Relaxed point defects in HfN2Zn (P3m1)

Each is one defect in a periodic cell, named by the atoms that it adds and removes. Nearby atoms may have rearranged, and its site needn't be the most stable one. Unless it was free, the lattice is the bulk crystal's, which may come from another functional.

One N vacancy (Hf16N31Zn16), relaxed in r2SCAN:
63
Lattice="8.115 -2.8111 5.2808 8.115 -2.8111 -5.2808 1.623 8.4333 -5.2808" pbc="T T T"
Zn 9.734 3.752 -8.275
N 11.36 0.936 -6.353
N 6.499 3.746 -6.351
N 4.871 6.566 -6.351
N 8.113 0.911 -6.321
N 9.738 3.736 -6.343
N 12.996 3.747 -6.344
Hf 9.802 0.037 -5.372
Hf 8.111 2.798 -5.351
Hf 11.38 2.833 -5.366
Hf 6.499 5.626 -5.391
Hf 9.727 5.62 -5.386
Hf 14.632 2.826 -5.332
N 11.337 -0.934 -4.022
N 6.464 1.924 -4.028
N 9.728 1.852 -4.022
N 12.992 1.879 -4.022
N 16.252 1.883 -4.043
N 4.875 4.689 -4.024
N 8.122 4.695 -4.026
N 11.367 4.683 -4.032
N 3.275 7.447 -4.028
Zn 9.577 -1.909 -3.043
Zn 12.958 -1.863 -3.021
Zn 6.742 -1.73 -3.036
Zn 8.004 0.816 -3.043
Zn 4.87 0.932 -2.995
Zn 11.351 0.931 -2.992
Zn 14.633 0.963 -2.996
Zn 3.232 3.74 -3.008
Zn 9.735 3.72 -3.021
Zn 6.489 3.766 -2.995
Zn 13.019 3.758 -2.996
Zn 4.883 6.548 -2.995
N 6.494 -1.873 -1.098
N 9.731 -1.877 -1.093
N 12.959 -1.854 -1.093
N 4.858 0.943 -1.062
N 8.109 0.932 -1.093
N 11.357 0.935 -1.069
N 9.743 3.717 -1.093
N 6.497 3.759 -1.063
N 14.645 -4.663 -1.032
N 1.599 0.948 -1.04
Hf 11.334 -2.798 -0.094
Hf 14.527 -2.76 -0.139
Hf 3.233 0.003 -0.07
Hf 6.484 -0.008 -0.105
Hf 9.733 -0.003 -0.111
Hf 12.981 0.02 -0.079
Hf 4.898 2.817 -0.085
Hf 8.113 2.781 -0.094
Hf 11.376 2.799 -0.079
Hf 9.742 5.528 -0.139
N 13.003 -3.733 1.238
N 8.112 -0.939 1.249
N 6.493 1.88 1.249
N 4.881 -0.936 1.255
N 11.345 -0.942 1.255
N 9.726 1.863 1.255
Zn 6.507 -1.865 2.298
Zn 9.723 -1.867 2.296
Zn 8.113 0.92 2.296
